Relaxed structures from a DFT study of Al at the Σ5 (210)[001] symmetric tilt grain boundary in fcc Ir

They can include metastable forms and reference structures, such as a clean host or a free molecule. Learned potentials proposed many of the starting structures, and made any amorphous part.

A periodic cell (AlIr149), relaxed in r2SCAN with the first 25 atoms held:
150
Lattice="9.6125 4.2988 0 0 8.5976 0 0 0 26.6006" pbc="T T T"
Ir 0 0.479 1.174
Ir 1.923 4.778 1.174
Ir 5.767 4.778 1.174
Ir 3.845 9.077 1.174
Ir 7.69 9.077 1.174
Ir 0 3.017 1.84
Ir 3.845 3.017 1.84
Ir 1.923 7.316 1.84
Ir 5.767 7.316 1.84
Ir 7.69 11.615 1.84
Ir 0 2.996 24.702
Ir 3.845 2.996 24.702
Ir 1.923 7.295 24.702
Ir 5.767 7.295 24.702
Ir 7.69 11.594 24.702
Ir 0 0.45 25.368
Ir 1.923 4.749 25.368
Ir 5.767 4.749 25.368
Ir 3.845 9.048 25.368
Ir 7.69 9.048 25.368
Ir 1.922 2.208 26.577
Ir 0 6.507 26.577
Ir 3.845 6.507 26.577
Ir 7.69 6.507 26.577
Ir 5.767 10.806 26.577
Ir 7.69 5.602 2.749
Ir 5.767 9.901 2.749
Ir 1.922 1.301 2.752
Ir 0.001 5.6 2.754
Ir 3.844 5.6 2.754
Ir 1.922 3.859 3.642
Ir 5.769 3.863 3.647
Ir 0.001 8.16 3.645
Ir 3.845 8.16 3.645
Ir 7.689 8.162 3.647
Ir 0 2.163 4.458
Ir 3.844 2.163 4.458
Ir 1.922 6.457 4.466
Ir 5.767 6.46 4.456
Ir 7.69 10.759 4.456
Ir 3.849 4.737 5.335
Ir 7.691 4.737 5.329
Ir 1.922 9.038 5.331
Ir 5.766 9.036 5.329
Ir 9.608 9.036 5.336
Ir 1.922 3.028 6.243
Ir 5.764 3.025 6.228
Ir 0 7.321 6.234
Ir 3.845 7.321 6.235
Ir 7.694 7.324 6.228
Ir 0.003 1.318 7.016
Ir 1.922 5.617 7.014
Ir 5.774 5.617 7.024
Ir 3.842 9.916 7.016
Ir 7.684 9.916 7.024
Ir 0.006 3.897 7.931
Ir 3.84 3.896 7.931
Ir 7.694 3.9 7.911
Ir 1.923 8.198 7.921
Ir 5.764 8.198 7.911
Ir 1.922 2.187 8.819
Ir 3.849 6.472 8.798
Ir 7.683 6.47 8.774
Ir 5.774 10.769 8.773
Ir 9.608 10.77 8.798
Ir 0.001 0.482 9.6
Ir 1.923 4.781 9.617
Ir 5.766 4.766 9.603
Ir 3.843 9.08 9.601
Ir 7.691 9.065 9.603
Ir 0.016 3.028 10.547
Ir 3.829 3.028 10.547
Ir 1.922 7.309 10.511
Ir 5.782 7.349 10.482
Ir 7.675 11.648 10.482
Ir 1.923 1.288 11.381
Ir 3.881 5.627 11.391
Ir 7.689 5.617 11.409
Ir 5.768 9.916 11.408
Ir 9.575 9.925 11.392
Al 1.923 3.915 12.034
Ir 5.763 3.862 12.071
Ir 3.857 8.162 12.069
Ir 7.694 8.161 12.072
Ir 9.6 12.461 12.069
Ir 3.851 2.088 13.296
Ir 1.922 6.352 13.253
Ir 5.781 6.39 13.291
Ir 9.609 6.388 13.295
Ir 7.676 10.689 13.29
Ir 1.923 3.791 14.416
Ir 5.774 3.821 14.474
Ir 3.849 8.111 14.47
Ir 7.686 8.12 14.474
Ir 9.611 12.41 14.47
Ir 1.923 1.274 15.124
Ir 0.008 5.573 15.113
Ir 3.838 5.573 15.112
Ir 7.691 5.577 15.14
Ir 5.769 9.875 15.14
Ir 0.005 2.991 16.021
Ir 3.841 2.991 16.019
Ir 1.923 7.285 16.042
Ir 5.77 7.294 16.048
Ir 7.689 11.593 16.047
Ir 0.004 0.435 16.94
Ir 1.923 4.736 16.929
Ir 5.77 4.736 16.939
Ir 3.843 9.033 16.94
Ir 7.689 9.034 16.94
Ir 1.923 2.14 17.741
Ir 3.847 6.432 17.739
Ir 7.695 6.436 17.749
Ir 5.763 10.736 17.748
Ir 9.611 10.73 17.739
Ir 0 3.861 18.617
Ir 3.846 3.861 18.616
Ir 7.691 3.862 18.624
Ir 1.923 8.16 18.622
Ir 5.768 8.161 18.624
Ir 0 1.279 19.524
Ir 1.922 5.574 19.51
Ir 5.768 5.578 19.525
Ir 3.844 9.876 19.524
Ir 7.688 9.876 19.525
Ir 1.923 2.987 20.302
Ir 5.767 2.987 20.304
Ir 0.001 7.284 20.302
Ir 3.846 7.284 20.302
Ir 7.692 7.286 20.305
Ir 0 4.704 21.208
Ir 3.845 4.704 21.208
Ir 7.69 4.704 21.21
Ir 1.922 9.001 21.207
Ir 5.767 9.002 21.21
Ir 0.001 2.13 22.084
Ir 3.845 2.129 22.085
Ir 1.922 6.425 22.078
Ir 5.769 6.428 22.085
Ir 7.689 10.727 22.085
Ir 1.922 3.829 22.891
Ir 5.767 3.831 22.892
Ir 0.001 8.129 22.891
Ir 3.844 8.128 22.891
Ir 7.69 8.13 22.892
Ir 1.922 1.272 23.787
Ir 0 5.573 23.787
Ir 3.845 5.572 23.787
Ir 7.691 5.574 23.789
Ir 5.766 9.873 23.789

A periodic cell (AlIr149), relaxed in r2SCAN with the first 25 atoms held:
150
Lattice="9.6125 4.2988 0 0 8.5976 0 0 0 26.6006" pbc="T T T"
Ir 0 0.479 1.174
Ir 1.923 4.778 1.174
Ir 5.767 4.778 1.174
Ir 3.845 9.077 1.174
Ir 7.69 9.077 1.174
Ir 0 3.017 1.84
Ir 3.845 3.017 1.84
Ir 1.923 7.316 1.84
Ir 5.767 7.316 1.84
Ir 7.69 11.615 1.84
Ir 0 2.996 24.702
Ir 3.845 2.996 24.702
Ir 1.923 7.295 24.702
Ir 5.767 7.295 24.702
Ir 7.69 11.594 24.702
Ir 0 0.45 25.368
Ir 1.923 4.749 25.368
Ir 5.767 4.749 25.368
Ir 3.845 9.048 25.368
Ir 7.69 9.048 25.368
Ir 1.922 2.208 26.577
Ir 0 6.507 26.577
Ir 3.845 6.507 26.577
Ir 7.69 6.507 26.577
Ir 5.767 10.806 26.577
Ir 1.922 1.297 2.752
Ir 0.001 5.597 2.752
Ir 3.844 5.597 2.752
Ir 7.69 5.598 2.75
Ir 5.767 9.897 2.75
Ir 1.922 3.856 3.648
Ir 5.767 3.857 3.647
Ir 0 8.155 3.649
Ir 3.844 8.155 3.648
Ir 7.69 8.156 3.647
Ir 0 2.155 4.456
Ir 3.844 2.155 4.455
Ir 1.922 6.451 4.462
Ir 5.768 6.453 4.456
Ir 7.689 10.752 4.455
Ir -0.001 4.729 5.332
Ir 3.844 4.729 5.332
Ir 7.689 4.729 5.33
Ir 1.921 9.026 5.333
Ir 5.766 9.027 5.33
Ir 1.922 3.013 6.238
Ir 5.766 3.012 6.235
Ir -0.001 7.31 6.238
Ir 3.845 7.31 6.238
Ir 7.691 7.311 6.235
Ir 0 1.303 7.015
Ir 1.922 5.598 7.029
Ir 5.768 5.603 7.014
Ir 3.844 9.901 7.015
Ir 7.688 9.901 7.014
Ir -0.001 3.883 7.924
Ir 3.845 3.883 7.925
Ir 7.69 3.885 7.917
Ir 1.922 8.183 7.919
Ir 5.767 8.184 7.917
Ir 1.922 2.164 8.799
Ir 3.846 6.456 8.801
Ir 7.693 6.46 8.792
Ir 5.762 10.759 8.792
Ir 9.61 10.754 8.801
Ir 0.002 0.459 9.598
Ir 1.922 4.76 9.61
Ir 5.768 4.759 9.598
Ir 3.841 9.057 9.598
Ir 7.688 9.058 9.598
Ir 0.004 3.011 10.519
Ir 3.84 3.011 10.52
Ir 1.921 7.306 10.497
Ir 5.769 7.314 10.492
Ir 7.687 11.613 10.492
Ir 1.921 1.291 11.417
Ir 0.007 5.592 11.429
Ir 3.835 5.592 11.428
Ir 7.689 5.596 11.401
Ir 5.766 9.894 11.401
Ir 1.922 3.808 12.123
Ir 5.773 3.844 12.066
Ir 3.847 8.134 12.069
Ir 7.684 8.143 12.067
Ir 9.608 12.433 12.069
Ir 3.849 2.092 13.249
Ir 9.608 6.39 13.249
Ir 1.922 6.357 13.295
Ir 5.78 6.392 13.255
Ir 7.676 10.691 13.256
Ir 5.763 3.841 14.469
Al 1.922 3.9 14.506
Ir 3.856 8.141 14.471
Ir 7.695 8.14 14.469
Ir 9.602 12.439 14.471
Ir 3.881 5.61 15.149
Ir 7.69 5.6 15.133
Ir 5.768 9.899 15.134
Ir 9.578 9.908 15.149
Ir 1.923 1.271 15.161
Ir 0.016 3.01 15.993
Ir 3.828 3.01 15.992
Ir 1.923 7.29 16.03
Ir 5.782 7.331 16.056
Ir 7.675 11.63 16.057
Ir 0.001 0.46 16.937
Ir 5.766 4.743 16.935
Ir 1.923 4.759 16.922
Ir 7.691 9.043 16.935
Ir 3.844 9.058 16.937
Ir 1.922 2.164 17.722
Ir 3.849 6.449 17.743
Ir 9.608 10.747 17.743
Ir 7.683 6.448 17.766
Ir 5.774 10.747 17.766
Ir 0.005 3.875 18.61
Ir 3.841 3.875 18.61
Ir 7.694 3.878 18.63
Ir 1.923 8.177 18.62
Ir 5.764 8.176 18.63
Ir 0.003 1.294 19.523
Ir 1.922 5.593 19.526
Ir 5.773 5.593 19.514
Ir 3.842 9.892 19.523
Ir 7.683 9.893 19.515
Ir 1.923 3.004 20.297
Ir 5.765 3 20.311
Ir 0.001 7.297 20.305
Ir 3.845 7.296 20.304
Ir 7.694 7.299 20.311
Ir 3.849 4.713 21.205
Ir 7.691 4.713 21.211
Ir 1.922 9.014 21.209
Ir 5.766 9.012 21.211
Ir 9.607 9.012 21.205
Ir 0 2.139 22.083
Ir 3.845 2.138 22.083
Ir 1.923 6.433 22.074
Ir 5.768 6.436 22.084
Ir 7.69 10.735 22.084
Ir 1.922 3.833 22.898
Ir 5.769 3.837 22.892
Ir 0 8.135 22.894
Ir 3.845 8.134 22.894
Ir 7.689 8.136 22.893
Ir 1.922 1.276 23.787
Ir 0 5.576 23.785
Ir 3.844 5.576 23.785
Ir 7.69 5.578 23.79
Ir 5.766 9.877 23.79

A periodic cell (AlIr149), relaxed in r2SCAN with the first 25 atoms held:
150
Lattice="9.6125 4.2988 0 0 8.5976 0 0 0 26.6006" pbc="T T T"
Ir 0 0.479 1.174
Ir 1.923 4.778 1.174
Ir 5.767 4.778 1.174
Ir 3.845 9.077 1.174
Ir 7.69 9.077 1.174
Ir 0 3.017 1.84
Ir 3.845 3.017 1.84
Ir 1.923 7.316 1.84
Ir 5.767 7.316 1.84
Ir 7.69 11.615 1.84
Ir 0 2.996 24.702
Ir 3.845 2.996 24.702
Ir 1.923 7.295 24.702
Ir 5.767 7.295 24.702
Ir 7.69 11.594 24.702
Ir 0 0.45 25.368
Ir 1.923 4.749 25.368
Ir 5.767 4.749 25.368
Ir 3.845 9.048 25.368
Ir 7.69 9.048 25.368
Ir 1.922 2.208 26.577
Ir 0 6.507 26.577
Ir 3.845 6.507 26.577
Ir 7.69 6.507 26.577
Ir 5.767 10.806 26.577
Ir 1.919 1.301 2.75
Ir 3.844 5.602 2.749
Ir 7.691 5.601 2.746
Ir 5.771 9.898 2.75
Ir 9.611 9.9 2.745
Ir 1.92 3.86 3.645
Ir 5.769 3.86 3.644
Ir 0.003 8.158 3.641
Ir 3.845 8.163 3.65
Ir 7.688 8.157 3.641
Ir 3.845 2.163 4.441
Ir 1.924 6.458 4.455
Ir 5.766 6.458 4.455
Ir 9.609 6.456 4.463
Ir 7.693 10.755 4.463
Ir 0.002 4.733 5.321
Ir 3.844 4.732 5.328
Ir 7.686 4.733 5.322
Ir 1.924 9.033 5.332
Ir 5.764 9.031 5.333
Ir 1.919 3.012 6.234
Ir 5.771 3.012 6.234
Ir 3.845 7.324 6.243
Ir 7.697 7.311 6.217
Ir 9.605 11.61 6.218
Ir -0.001 1.301 7.013
Ir 1.922 5.607 7.011
Ir 5.766 5.606 7.012
Ir 3.845 9.912 7.031
Ir 7.69 9.899 7.013
Ir 3.845 3.873 7.918
Ir 7.7 3.907 7.908
Ir 1.928 8.188 7.924
Ir 5.761 8.187 7.924
Ir 9.601 8.205 7.907
Ir 1.922 2.164 8.795
Ir 3.845 6.464 8.787
Ir 7.689 6.474 8.787
Ir 5.766 10.761 8.795
Ir 9.611 10.773 8.787
Ir 0.012 0.472 9.591
Ir 1.918 4.77 9.591
Ir 5.771 4.77 9.592
Al 3.845 9.094 9.576
Ir 7.676 9.07 9.591
Ir 3.844 3.022 10.497
Ir 1.929 7.332 10.491
Ir 5.758 7.332 10.491
Ir 9.609 7.329 10.486
Ir 7.691 11.627 10.487
Ir 1.918 1.31 11.403
Ir 3.844 5.63 11.397
Ir 7.698 5.604 11.405
Ir 5.769 9.908 11.404
Ir 9.602 9.903 11.404
Ir 3.844 8.167 12.037
Ir 1.915 3.858 12.061
Ir 5.773 3.858 12.061
Ir 7.695 8.157 12.066
Ir 9.605 12.456 12.067
Ir 3.845 2.091 13.247
Ir 1.913 6.39 13.275
Ir 5.777 6.391 13.274
Ir 9.606 6.396 13.29
Ir 7.696 10.695 13.291
Ir 1.922 3.825 14.47
Ir 5.769 3.825 14.47
Ir 0 8.114 14.473
Ir 3.845 8.132 14.462
Ir 7.691 8.114 14.473
Ir 1.922 1.286 15.131
Ir -0.001 5.581 15.139
Ir 3.845 5.588 15.131
Ir 7.691 5.58 15.138
Ir 5.769 9.883 15.131
Ir 0.002 3.001 16.047
Ir 3.845 3.007 16.044
Ir 1.924 7.301 16.042
Ir 5.766 7.3 16.042
Ir 7.689 11.598 16.047
Ir 0.001 0.443 16.94
Ir 1.922 4.743 16.942
Ir 5.768 4.742 16.942
Ir 3.845 9.035 16.928
Ir 7.688 9.04 16.94
Ir 1.924 2.142 17.748
Ir 3.845 6.44 17.748
Ir 5.765 10.739 17.748
Ir 0 6.442 17.751
Ir 7.689 6.442 17.751
Ir 0.001 3.867 18.624
Ir 3.845 3.867 18.625
Ir 7.69 3.867 18.624
Ir 1.924 8.167 18.624
Ir 5.766 8.167 18.624
Ir 1.922 5.582 19.528
Ir 5.767 5.582 19.528
Ir 9.611 5.582 19.526
Ir 3.845 9.881 19.525
Ir 7.69 9.881 19.526
Ir 1.923 2.99 20.306
Ir 5.768 2.99 20.306
Ir 0.001 7.29 20.307
Ir 3.846 7.29 20.306
Ir 7.69 7.291 20.307
Ir -0.001 4.707 21.212
Ir 3.844 4.707 21.211
Ir 7.69 4.707 21.212
Ir 1.922 9.006 21.211
Ir 5.767 9.006 21.21
Ir 0 2.132 22.086
Ir 3.845 2.133 22.087
Ir 1.923 6.431 22.086
Ir 5.767 6.431 22.086
Ir 7.69 10.73 22.086
Ir 1.922 3.833 22.893
Ir 5.767 3.832 22.893
Ir 0 8.131 22.894
Ir 3.845 8.131 22.893
Ir 7.689 8.131 22.894
Ir 1.923 1.276 23.789
Ir 0 5.574 23.79
Ir 3.845 5.575 23.79
Ir 7.689 5.575 23.789
Ir 5.768 9.873 23.789

A periodic cell (AlIr149), relaxed in r2SCAN with the first 25 atoms held:
150
Lattice="9.6125 4.2988 0 0 8.5976 0 0 0 26.6006" pbc="T T T"
Ir 0 0.479 1.174
Ir 1.923 4.778 1.174
Ir 5.767 4.778 1.174
Ir 3.845 9.077 1.174
Ir 7.69 9.077 1.174
Ir 0 3.017 1.84
Ir 3.845 3.017 1.84
Ir 1.923 7.316 1.84
Ir 5.767 7.316 1.84
Ir 7.69 11.615 1.84
Ir 0 2.996 24.702
Ir 3.845 2.996 24.702
Ir 1.923 7.295 24.702
Ir 5.767 7.295 24.702
Ir 7.69 11.594 24.702
Ir 0 0.45 25.368
Ir 1.923 4.749 25.368
Ir 5.767 4.749 25.368
Ir 3.845 9.048 25.368
Ir 7.69 9.048 25.368
Ir 1.922 2.208 26.577
Ir 0 6.507 26.577
Ir 3.845 6.507 26.577
Ir 7.69 6.507 26.577
Ir 5.767 10.806 26.577
Ir 1.922 1.299 2.75
Ir 0 5.598 2.749
Ir 3.845 5.599 2.749
Ir 7.689 5.598 2.749
Ir 5.768 9.897 2.75
Ir 1.922 3.857 3.646
Ir 5.767 3.858 3.646
Ir -0.001 8.156 3.645
Ir 3.845 8.157 3.646
Ir 7.689 8.156 3.645
Ir 0 2.157 4.455
Ir 3.844 2.157 4.453
Ir 1.922 6.455 4.454
Ir 5.767 6.455 4.454
Ir 7.689 10.754 4.455
Ir 3.844 4.73 5.329
Ir 7.689 4.731 5.328
Ir 1.922 9.029 5.329
Ir 5.766 9.03 5.329
Ir 9.611 9.03 5.327
Ir 1.922 3.014 6.233
Ir 5.767 3.014 6.233
Ir -0.001 7.314 6.232
Ir 3.845 7.313 6.233
Ir 7.689 7.314 6.232
Ir 1.922 5.605 7.011
Ir 5.767 5.605 7.011
Ir 9.611 5.605 7.012
Ir 3.844 9.903 7.013
Ir 7.69 9.904 7.012
Ir 0 3.888 7.916
Ir 3.845 3.887 7.916
Ir 7.689 3.888 7.917
Ir 1.924 8.188 7.917
Ir 5.766 8.188 7.917
Ir 1.924 2.163 8.792
Ir 0 6.464 8.789
Ir 3.844 6.462 8.793
Ir 7.688 6.463 8.789
Ir 5.764 10.761 8.792
Ir 0 0.464 9.597
Ir 1.921 4.764 9.596
Ir 5.767 4.764 9.595
Ir 3.844 9.056 9.61
Ir 7.687 9.062 9.597
Ir 0 3.018 10.492
Ir 3.844 3.025 10.496
Ir 1.922 7.318 10.497
Ir 5.766 7.318 10.497
Ir 7.688 11.616 10.492
Ir 1.92 1.302 11.41
Ir 3.844 5.604 11.409
Ir 7.689 5.596 11.403
Ir 5.766 9.899 11.41
Ir 9.611 9.895 11.402
Ir 1.92 3.846 12.069
Ir 5.768 3.845 12.069
Ir 7.69 8.134 12.067
Ir 3.844 8.151 12.077
Ir 9.61 12.433 12.066
Ir 3.845 2.089 13.297
Ir 1.913 6.391 13.27
Ir 5.776 6.391 13.271
Ir 9.605 6.397 13.253
Ir 7.696 10.697 13.252
Ir 1.915 3.838 14.478
Ir 5.775 3.838 14.478
Ir 3.845 8.147 14.502
Ir 7.695 8.137 14.473
Ir 9.607 12.436 14.473
Ir 1.919 1.294 15.137
Ir 3.845 5.613 15.144
Ir 7.7 5.588 15.136
Ir 5.771 9.892 15.137
Ir 9.603 9.887 15.136
Ir 3.845 3.004 16.042
Ir 1.93 7.314 16.048
Ir 5.759 7.314 16.049
Ir 9.61 7.311 16.053
Ir 7.692 11.61 16.053
Ir 0.013 0.451 16.947
Ir 1.919 4.749 16.946
Ir 5.771 4.749 16.946
Ir 7.676 9.049 16.947
Al 3.845 9.073 16.961
Ir 1.923 2.142 17.745
Ir 5.767 10.74 17.745
Ir 3.844 6.442 17.753
Ir 0 6.452 17.753
Ir 7.69 6.452 17.754
Ir 3.845 3.852 18.623
Ir 7.701 3.886 18.633
Ir 1.929 8.167 18.617
Ir 5.761 8.166 18.616
Ir 9.601 8.184 18.634
Ir 0 1.278 19.526
Ir 1.922 5.584 19.527
Ir 5.766 5.583 19.527
Ir 3.845 9.89 19.509
Ir 7.689 9.876 19.526
Ir 1.919 2.988 20.305
Ir 5.772 2.988 20.305
Ir 3.846 7.301 20.297
Ir 7.698 7.288 20.322
Ir 9.605 11.586 20.321
Ir 0.002 4.71 21.218
Ir 3.845 4.708 21.211
Ir 7.687 4.71 21.218
Ir 1.924 9.009 21.208
Ir 5.764 9.008 21.207
Ir 3.845 2.139 22.099
Ir 1.924 6.434 22.085
Ir 5.766 6.434 22.085
Ir 9.61 6.432 22.077
Ir 7.693 10.731 22.077
Ir 1.921 3.835 22.895
Ir 5.769 3.834 22.895
Ir 0.003 8.132 22.898
Ir 3.845 8.138 22.89
Ir 7.689 8.132 22.898
Ir 1.919 1.277 23.789
Ir 3.845 5.577 23.789
Ir 7.691 5.577 23.793
Ir 5.771 9.874 23.789
Ir 9.611 9.876 23.793

A periodic cell (AlIr149), relaxed in r2SCAN with the first 25 atoms held:
150
Lattice="9.6125 4.2988 0 0 8.5976 0 0 0 26.6006" pbc="T T T"
Ir 0 0.479 1.174
Ir 1.923 4.778 1.174
Ir 5.767 4.778 1.174
Ir 3.845 9.077 1.174
Ir 7.69 9.077 1.174
Ir 0 3.017 1.84
Ir 3.845 3.017 1.84
Ir 1.923 7.316 1.84
Ir 5.767 7.316 1.84
Ir 7.69 11.615 1.84
Ir 0 2.996 24.702
Ir 3.845 2.996 24.702
Ir 1.923 7.295 24.702
Ir 5.767 7.295 24.702
Ir 7.69 11.594 24.702
Ir 0 0.45 25.368
Ir 1.923 4.749 25.368
Ir 5.767 4.749 25.368
Ir 3.845 9.048 25.368
Ir 7.69 9.048 25.368
Ir 1.922 2.208 26.577
Ir 0 6.507 26.577
Ir 3.845 6.507 26.577
Ir 7.69 6.507 26.577
Ir 5.767 10.806 26.577
Ir 0 5.598 2.749
Ir 7.689 5.598 2.749
Ir 1.922 1.301 2.75
Ir 3.844 5.595 2.76
Ir 5.768 9.898 2.751
Ir 1.918 3.858 3.644
Ir 5.772 3.858 3.644
Ir 0.002 8.157 3.643
Ir 3.845 8.159 3.646
Ir 7.688 8.157 3.643
Ir 0 2.157 4.451
Ir 3.845 2.16 4.459
Ir 1.92 6.457 4.453
Ir 5.77 6.457 4.454
Ir 7.69 10.755 4.451
Ir 3.845 4.735 5.314
Ir 7.694 4.733 5.335
Ir 1.923 9.031 5.333
Ir 5.766 9.031 5.333
Ir 9.608 9.032 5.335
Ir 1.921 3.017 6.232
Ir 5.769 3.017 6.232
Ir 0 7.315 6.226
Ir 3.845 7.315 6.236
Ir 7.69 7.315 6.226
Ir 1.923 5.602 7.01
Ir 5.767 5.602 7.011
Ir 9.61 5.603 7.007
Ir 3.845 9.913 7.02
Ir 7.692 9.901 7.007
Ir 0 3.883 7.917
Ir 3.845 3.893 7.926
Ir 7.691 3.883 7.917
Ir 1.926 8.185 7.922
Ir 5.764 8.186 7.922
Ir 1.927 2.167 8.787
Ir 3.844 6.444 8.787
Ir 7.697 6.471 8.786
Ir 5.762 10.765 8.787
Ir 9.605 10.77 8.786
Ir 1.928 4.761 9.593
Ir 5.761 4.761 9.594
Ir 9.611 4.761 9.596
Ir 3.845 9.081 9.613
Ir 7.691 9.06 9.597
Ir 0.02 3.012 10.495
Al 3.844 2.982 10.541
Ir 1.92 7.318 10.494
Ir 5.769 7.317 10.495
Ir 7.669 11.61 10.494
Ir 1.916 1.301 11.403
Ir 0.001 5.59 11.394
Ir 3.844 5.616 11.397
Ir 7.688 5.589 11.395
Ir 5.772 9.899 11.403
Ir 1.948 3.825 12.047
Ir 5.741 3.823 12.046
Ir 7.705 8.126 12.065
Ir 3.845 8.156 12.068
Ir 9.598 12.424 12.064
Ir 3.845 2.067 13.316
Ir 1.92 6.391 13.262
Ir 5.77 6.391 13.261
Ir 9.603 6.393 13.266
Ir 7.699 10.691 13.267
Ir 1.935 3.825 14.463
Ir 5.757 3.825 14.462
Ir 0.003 8.133 14.472
Ir 3.846 8.118 14.476
Ir 7.689 8.134 14.473
Ir 1.913 1.285 15.137
Ir 0.008 5.583 15.133
Ir 3.846 5.58 15.135
Ir 7.683 5.584 15.133
Ir 5.777 9.882 15.137
Ir 0.002 3.005 16.04
Ir 3.846 2.995 16.035
Ir 1.922 7.304 16.046
Ir 5.769 7.303 16.046
Ir 7.689 11.603 16.04
Ir 1.923 4.744 16.94
Ir 5.768 4.744 16.94
Ir 9.609 4.744 16.945
Ir 3.845 9.043 16.945
Ir 7.694 9.042 16.946
Ir 1.922 2.146 17.75
Ir 0 6.443 17.749
Ir 3.845 6.443 17.749
Ir 7.691 6.443 17.749
Ir 5.768 10.744 17.75
Ir 0.001 3.868 18.625
Ir 3.846 3.867 18.624
Ir 7.69 3.869 18.625
Ir 1.922 8.168 18.624
Ir 5.769 8.168 18.624
Ir -0.001 1.284 19.53
Ir 1.922 5.583 19.526
Ir 5.767 5.583 19.526
Ir 3.845 9.883 19.529
Ir 7.69 9.882 19.53
Ir 1.923 2.993 20.307
Ir 5.769 2.993 20.306
Ir 0.001 7.291 20.307
Ir 3.846 7.291 20.306
Ir 7.691 7.291 20.307
Ir 0 4.707 21.212
Ir 3.845 4.708 21.212
Ir 7.689 4.708 21.212
Ir 1.922 9.007 21.211
Ir 5.767 9.007 21.211
Ir 0 2.133 22.087
Ir 3.845 2.133 22.087
Ir 1.923 6.431 22.086
Ir 5.768 6.431 22.086
Ir 7.69 10.73 22.087
Ir 1.922 3.832 22.894
Ir 5.768 3.832 22.894
Ir 0 8.132 22.894
Ir 3.845 8.132 22.893
Ir 7.69 8.132 22.894
Ir 1.922 1.275 23.79
Ir 0 5.575 23.789
Ir 3.845 5.574 23.79
Ir 7.689 5.575 23.789
Ir 5.767 9.873 23.79

A periodic cell (AlIr149), relaxed in r2SCAN with the first 25 atoms held:
150
Lattice="9.6125 4.2988 0 0 8.5976 0 0 0 26.6006" pbc="T T T"
Ir 0 0.479 1.174
Ir 1.923 4.778 1.174
Ir 5.767 4.778 1.174
Ir 3.845 9.077 1.174
Ir 7.69 9.077 1.174
Ir 0 3.017 1.84
Ir 3.845 3.017 1.84
Ir 1.923 7.316 1.84
Ir 5.767 7.316 1.84
Ir 7.69 11.615 1.84
Ir 0 2.996 24.702
Ir 3.845 2.996 24.702
Ir 1.923 7.295 24.702
Ir 5.767 7.295 24.702
Ir 7.69 11.594 24.702
Ir 0 0.45 25.368
Ir 1.923 4.749 25.368
Ir 5.767 4.749 25.368
Ir 3.845 9.048 25.368
Ir 7.69 9.048 25.368
Ir 1.922 2.208 26.577
Ir 0 6.507 26.577
Ir 3.845 6.507 26.577
Ir 7.69 6.507 26.577
Ir 5.767 10.806 26.577
Ir 1.922 1.299 2.749
Ir 0 5.599 2.75
Ir 3.845 5.598 2.749
Ir 7.69 5.599 2.75
Ir 5.767 9.897 2.749
Ir 1.922 3.858 3.645
Ir 5.768 3.857 3.646
Ir 0 8.157 3.645
Ir 3.845 8.156 3.646
Ir 7.69 8.157 3.646
Ir 0 2.157 4.453
Ir 3.845 2.157 4.453
Ir 1.922 6.455 4.454
Ir 5.767 6.455 4.454
Ir 7.69 10.754 4.453
Ir 0 4.731 5.328
Ir 3.845 4.731 5.328
Ir 7.689 4.731 5.328
Ir 1.922 9.03 5.329
Ir 5.767 9.03 5.329
Ir 1.923 3.016 6.233
Ir 5.767 3.016 6.233
Ir 0 7.314 6.232
Ir 3.845 7.315 6.234
Ir 7.69 7.314 6.232
Ir 0 1.307 7.008
Ir 1.923 5.606 7.013
Ir 5.767 5.606 7.012
Ir 3.845 9.906 7.01
Ir 7.69 9.905 7.008
Ir 0.001 3.889 7.916
Ir 3.845 3.888 7.917
Ir 7.69 3.889 7.916
Ir 1.922 8.188 7.916
Ir 5.769 8.188 7.916
Ir 1.921 2.167 8.791
Ir -0.001 6.464 8.792
Ir 3.845 6.464 8.791
Ir 7.69 6.464 8.791
Ir 5.768 10.764 8.791
Ir 1.922 4.765 9.598
Ir 5.768 4.764 9.598
Ir 9.608 4.765 9.592
Ir 3.845 9.064 9.593
Ir 7.694 9.063 9.592
Ir 0.001 3.022 10.5
Ir 3.845 3.012 10.505
Ir 1.921 7.321 10.493
Ir 5.769 7.321 10.493
Ir 7.689 11.62 10.5
Ir 1.913 1.3 11.404
Ir 0.007 5.6 11.408
Ir 3.845 5.596 11.406
Ir 7.682 5.6 11.408
Ir 5.776 9.898 11.404
Ir 1.935 3.844 12.077
Ir 5.756 3.844 12.077
Ir 3.845 8.137 12.063
Ir 0.003 8.153 12.067
Ir 7.688 8.153 12.067
Ir 3.845 2.07 13.225
Ir 1.92 6.393 13.281
Ir 5.77 6.393 13.282
Ir 9.604 6.393 13.275
Ir 7.7 10.692 13.276
Ir 1.95 3.808 14.492
Ir 5.741 3.809 14.492
Ir 3.846 8.139 14.471
Ir 7.705 8.109 14.475
Ir 9.599 12.408 14.475
Ir 1.918 1.288 15.138
Ir 0.002 5.577 15.146
Ir 3.845 5.603 15.143
Ir 7.689 5.577 15.146
Ir 5.772 9.886 15.139
Ir 0.021 2.998 16.044
Al 3.845 2.966 15.999
Ir 1.921 7.303 16.045
Ir 5.77 7.303 16.044
Ir 7.669 11.596 16.044
Ir -0.001 0.444 16.941
Ir 1.929 4.743 16.945
Ir 5.763 4.743 16.944
Ir 7.691 9.041 16.941
Ir 3.845 9.063 16.925
Ir 1.927 2.148 17.753
Ir 3.845 6.425 17.753
Ir 7.698 6.453 17.754
Ir 5.763 10.746 17.753
Ir 9.605 10.752 17.754
Ir 0 3.865 18.623
Ir 3.845 3.874 18.614
Ir 7.691 3.864 18.624
Ir 1.926 8.167 18.62
Ir 5.765 8.167 18.619
Ir 1.924 5.582 19.529
Ir 5.767 5.582 19.528
Ir 9.61 5.581 19.532
Ir 3.845 9.892 19.518
Ir 7.692 9.88 19.532
Ir 1.922 2.996 20.307
Ir 5.769 2.996 20.307
Ir 0.001 7.293 20.313
Ir 3.846 7.293 20.303
Ir 7.691 7.293 20.313
Ir 3.845 4.713 21.225
Ir 7.694 4.711 21.205
Ir 1.923 9.009 21.207
Ir 5.766 9.008 21.207
Ir 9.608 9.01 21.205
Ir 0 2.134 22.09
Ir 3.845 2.138 22.081
Ir 1.92 6.435 22.087
Ir 5.77 6.434 22.087
Ir 7.691 10.732 22.089
Ir 1.918 3.833 22.895
Ir 5.772 3.833 22.895
Ir 0.001 8.132 22.896
Ir 3.846 8.136 22.893
Ir 7.689 8.132 22.897
Ir 1.922 1.278 23.789
Ir 0 5.575 23.79
Ir 3.845 5.571 23.779
Ir 7.69 5.575 23.79
Ir 5.768 9.875 23.788
